Relaxed structures: Fd-3m C(111) on P63/mmc Na3P(0001)

4 cells of C(111) on 1 of Na3P(0001), with [1-10] along [11-20]; the film is strained by −2.7% and −2.7% in the plane and +0.3% along its normal. The learned potential PET-MAD placed the film on the substrate, for up to three pairs of terminations. DFT then relaxed up to 6 Å on each side of the interface, with the rest of the substrate held and the rest of the film rigid, and the same atoms of each slab alone.

The interface (C56H4Na18P6), relaxed in r2SCAN+rVV10:
84
Lattice="4.8991 0 0 -2.4495 4.2427 0 0 0 56" pbc="T T F"
Na 2.451 1.418 7.578
P -0.002 2.829 8.996
Na 0.001 0 9.063
Na 2.443 1.411 10.51
Na -0.012 2.828 11.899
Na 0 0 13.373
P 2.45 1.414 13.373
Na 0 2.829 14.844
Na 2.45 1.414 16.269
Na 0 0 17.74
P 0 2.829 17.74
Na 2.45 1.414 19.211
Na 0 2.829 20.637
Na 0 0 22.108
P 2.45 1.414 22.108
Na 0 2.829 23.579
Na 2.45 1.414 25.004
Na 0 0 26.475
P 0 2.829 26.475
Na 2.44 1.419 27.88
Na -0.016 2.835 29.454
Na -2.384 4.213 32.618
Na 0.067 2.798 32.816
P 2.519 1.382 33.008
C 2.507 1.389 34.905
C 0.056 1.383 34.996
C -1.176 3.514 34.993
C 1.286 3.514 34.995
C 0.055 2.804 35.307
C 1.281 0.681 35.405
C 3.732 0.681 35.403
C 2.505 2.804 35.407
C 1.286 0.679 36.997
C 3.73 0.681 36.995
C 0.059 2.801 37.012
C 2.508 2.8 37
C -1.167 2.093 37.498
C 1.284 2.091 37.497
C -2.393 4.218 37.5
C 0.058 4.216 37.498
C -1.167 2.095 39.052
C 1.282 2.095 39.052
C -2.392 4.217 39.052
C 0.057 4.217 39.052
C 0.057 1.388 39.569
C 2.507 1.388 39.569
C -1.167 3.51 39.569
C 1.282 3.51 39.569
C 0.058 1.388 41.113
C 2.507 1.388 41.113
C -1.167 3.51 41.113
C 1.282 3.51 41.113
C 1.282 0.681 41.63
C 3.732 0.681 41.63
C 0.057 2.802 41.63
C 2.507 2.802 41.63
C 1.282 0.681 43.174
C 3.732 0.681 43.174
C 0.057 2.802 43.174
C 2.507 2.802 43.174
C -1.167 2.095 43.69
C 1.282 2.095 43.69
C -2.392 4.217 43.69
C 0.057 4.217 43.69
C -1.167 2.095 45.229
C 1.282 2.095 45.229
C -2.392 4.217 45.229
C 0.057 4.217 45.229
C 0.057 1.388 45.745
C 2.507 1.388 45.745
C -1.168 3.51 45.745
C 1.282 3.51 45.745
C 0.057 1.389 47.29
C 2.506 1.389 47.29
C -1.168 3.51 47.29
C 1.282 3.51 47.29
C 1.281 0.682 47.779
C 3.731 0.682 47.779
C 0.056 2.803 47.779
C 2.506 2.803 47.779
H 1.282 0.682 48.88
H 3.732 0.682 48.88
H 0.058 2.804 48.88
H 2.507 2.804 48.88

The strained slab of Fd-3m C(111) alone (C56H4), relaxed in r2SCAN+rVV10:
60
Lattice="4.8991 0 0 -2.4495 4.2427 0 0 0 28" pbc="T T F"
C 2.444 1.434 7.142
C -1.232 3.555 7.144
C 1.218 3.557 7.149
C -0.007 1.434 7.152
C 1.219 0.727 7.424
C 3.668 0.728 7.414
C -0.007 2.849 7.422
C 2.444 2.848 7.415
C 1.223 0.725 9.119
C 3.673 0.728 9.122
C -0.002 2.847 9.122
C 2.449 2.849 9.123
C -0.003 0.02 9.604
C 2.45 0.019 9.603
C -1.227 2.14 9.605
C 1.224 2.141 9.604
C 0.003 0.009 11.164
C 2.452 0.009 11.164
C -1.222 2.13 11.164
C 1.227 2.13 11.164
C 0.002 1.423 11.681
C 2.452 1.423 11.681
C -1.222 3.544 11.681
C 1.227 3.544 11.681
C 0.003 1.423 13.225
C 2.452 1.423 13.225
C -1.222 3.544 13.225
C 1.227 3.544 13.225
C 1.227 0.716 13.742
C 3.677 0.716 13.742
C 0.002 2.837 13.742
C 2.452 2.837 13.742
C 1.227 0.716 15.286
C 3.677 0.716 15.286
C 0.003 2.837 15.286
C 2.452 2.837 15.286
C 0.002 0.009 15.803
C 2.452 0.009 15.803
C -1.222 2.13 15.803
C 1.227 2.13 15.803
C 0.002 0.009 17.342
C 2.452 0.009 17.342
C -1.222 2.13 17.342
C 1.227 2.13 17.342
C 0.002 1.423 17.858
C 2.451 1.423 17.858
C -1.223 3.544 17.858
C 1.227 3.544 17.858
C 0.002 1.423 19.402
C 2.451 1.423 19.402
C -1.223 3.545 19.402
C 1.227 3.545 19.402
C 1.226 0.716 19.891
C 3.676 0.716 19.891
C 0.001 2.838 19.891
C 2.451 2.838 19.891
H 1.228 0.717 20.992
H 3.677 0.717 20.992
H 0.003 2.839 20.992
H 2.452 2.839 20.992
